Relaxed surfaces of BaC9Zr12O6 (Cmcm)

Miller indices refer to the conventional cell with roughly a = 9.9 Å, b = 5.7 Å, c = 29.1 Å. A slab's termination, or an adsorbate's site, needn't be the most stable one. Unless it was free, the lattice is the bulk crystal's, which may come from another functional.

A (001) slab (4 Ba, 36 C, 24 O and 48 Zr atoms), relaxed in r2SCAN:
112
Lattice="5.709 0 0 -0.0034 9.8901 0 0 0 44.8278" pbc="T T F"
Ba 3.792 3.296 8.216
O 4.709 1.746 9.913
O 1.987 3.296 9.91
O 4.709 4.847 9.914
O 1.902 0.023 10.037
O 1.9 6.57 10.036
O 4.751 8.242 10.029
Zr 0.007 6.613 11.023
Zr 2.85 8.242 10.998
Zr 0.005 9.871 11.023
Zr 2.842 1.614 11.14
Zr 0.022 3.297 11.15
Zr 2.841 4.979 11.14
C 3.808 0 12.372
C 0.946 1.648 12.382
C 3.821 3.296 12.408
C 0.945 4.945 12.381
C 3.805 6.594 12.373
C 0.931 8.241 12.352
Zr 4.76 1.642 13.809
Zr 1.913 3.297 13.828
Zr 4.759 4.951 13.812
Zr 1.896 6.605 13.8
Zr 4.751 8.242 13.786
Zr 1.895 9.879 13.804
C -0.001 6.595 15.147
C 2.853 8.242 15.141
C -0.001 9.888 15.147
C 2.852 1.646 15.156
C -0.001 3.297 15.161
C 2.851 4.947 15.156
Zr 3.807 0.002 16.494
Zr 0.947 1.646 16.498
Zr 3.81 3.293 16.501
Zr 0.953 4.952 16.498
Zr 3.798 6.596 16.494
Zr 0.947 8.238 16.494
C 1.904 0 17.93
C 4.758 1.648 17.92
C 1.903 3.297 17.933
C 4.757 4.945 17.932
C 1.902 6.594 17.917
C 4.757 8.242 17.928
Zr 2.839 1.647 19.22
Zr 0.003 3.308 19.219
Zr 2.858 4.934 19.218
Zr 5.691 6.594 19.217
Zr 2.856 8.252 19.215
Zr 0.001 9.878 19.216
O 3.839 0.053 20.34
O 0.894 1.648 20.341
O 3.838 3.244 20.34
O 0.984 4.999 20.341
O 3.745 6.594 20.34
O 0.982 8.189 20.341
Ba 4.76 1.649 22.415
Ba 1.903 6.594 22.413
O 3.84 0.054 24.487
O 0.893 1.649 24.488
O 3.839 3.244 24.487
O 0.983 4.998 24.488
O 3.746 6.594 24.487
O 0.982 8.189 24.487
Zr 2.839 1.649 25.611
Zr 0.003 3.307 25.613
Zr 2.857 4.933 25.612
Zr 5.692 6.592 25.608
Zr 2.856 8.253 25.609
Zr 0.002 9.879 25.61
C 1.904 0 26.896
C 4.758 1.649 26.911
C 1.904 3.297 26.899
C 4.757 4.945 26.898
C 1.902 6.593 26.908
C 4.756 8.242 26.895
Zr 3.809 0.007 28.33
Zr 0.945 1.651 28.334
Zr 3.804 3.293 28.334
Zr 0.95 4.947 28.334
Zr 3.8 6.591 28.329
Zr 0.954 8.238 28.327
C 5.707 0.002 29.672
C 2.856 1.65 29.681
C 0 3.297 29.686
C 2.855 4.943 29.681
C 5.704 6.591 29.671
C 2.852 8.242 29.667
Zr 1.906 0.006 31.016
Zr 4.753 1.66 31.028
Zr 1.898 3.297 31.042
Zr 4.751 4.933 31.024
Zr 1.904 6.587 31.019
Zr 4.766 8.242 31
C 3.801 0 32.446
C 3.799 6.593 32.446
C 0.965 8.241 32.42
C 0.953 1.649 32.455
C 3.787 3.296 32.476
C 0.952 4.945 32.455
Zr 5.697 0.034 33.688
Zr 5.695 6.56 33.688
Zr 2.875 8.242 33.678
Zr 2.863 1.668 33.805
Zr 5.706 3.297 33.83
Zr 2.862 4.926 33.805
O 4.756 1.625 34.792
O 1.899 3.296 34.799
O 4.755 4.968 34.791
O 1.853 6.691 34.914
O 4.84 8.241 34.918
O 1.852 9.792 34.914
Ba 0.936 8.241 36.612

A (001) slab with Ba beyond the crystal's formula (3 Ba, 18 C, 12 O and 24 Zr atoms), relaxed in r2SCAN:
57
Lattice="5.7106 0 0 2.8553 4.9436 0 0 0 44.8278" pbc="T T F"
Ba 1.904 0 8.116
O 3.716 0 9.916
O 0.997 1.569 9.916
O 3.853 3.374 9.916
Zr 5.695 0 11.123
Zr 2.863 1.662 11.124
Zr 5.718 3.282 11.124
C 1.904 0 12.383
C 4.759 1.648 12.37
C 1.903 3.296 12.37
Zr 3.802 0 13.819
Zr 0.955 1.643 13.822
Zr 3.81 3.3 13.822
C 0 0 15.159
C 2.855 1.649 15.159
C 5.711 3.295 15.159
Zr 1.908 0 16.502
Zr 4.757 1.644 16.499
Zr 7.612 3.3 16.499
C 3.807 0 17.924
C 0.952 1.647 17.936
C 3.807 3.296 17.936
Zr 0.014 0 19.221
Zr 2.849 1.659 19.22
Zr 5.705 3.284 19.22
O 1.964 0 20.343
O 4.728 1.595 20.343
O 7.583 3.348 20.343
Ba 3.807 0 22.414
O 1.964 0 24.485
O 4.728 1.595 24.485
O 7.583 3.348 24.485
Zr 0.014 0 25.607
Zr 2.849 1.659 25.607
Zr 5.705 3.284 25.607
C 3.807 0 26.904
C 0.952 1.647 26.892
C 3.807 3.296 26.892
Zr 1.908 0 28.326
Zr 4.757 1.644 28.329
Zr 7.612 3.3 28.329
C 0 0 29.669
C 2.855 1.649 29.669
C 5.711 3.295 29.669
Zr 3.802 0 31.009
Zr 0.955 1.643 31.006
Zr 3.81 3.3 31.006
C 1.904 0 32.444
C 4.759 1.648 32.458
C 1.903 3.296 32.458
Zr 5.695 0 33.704
Zr 2.863 1.662 33.704
Zr 5.718 3.282 33.704
O 3.716 0 34.912
O 0.997 1.569 34.912
O 3.853 3.374 34.912
Ba 1.904 0 36.712
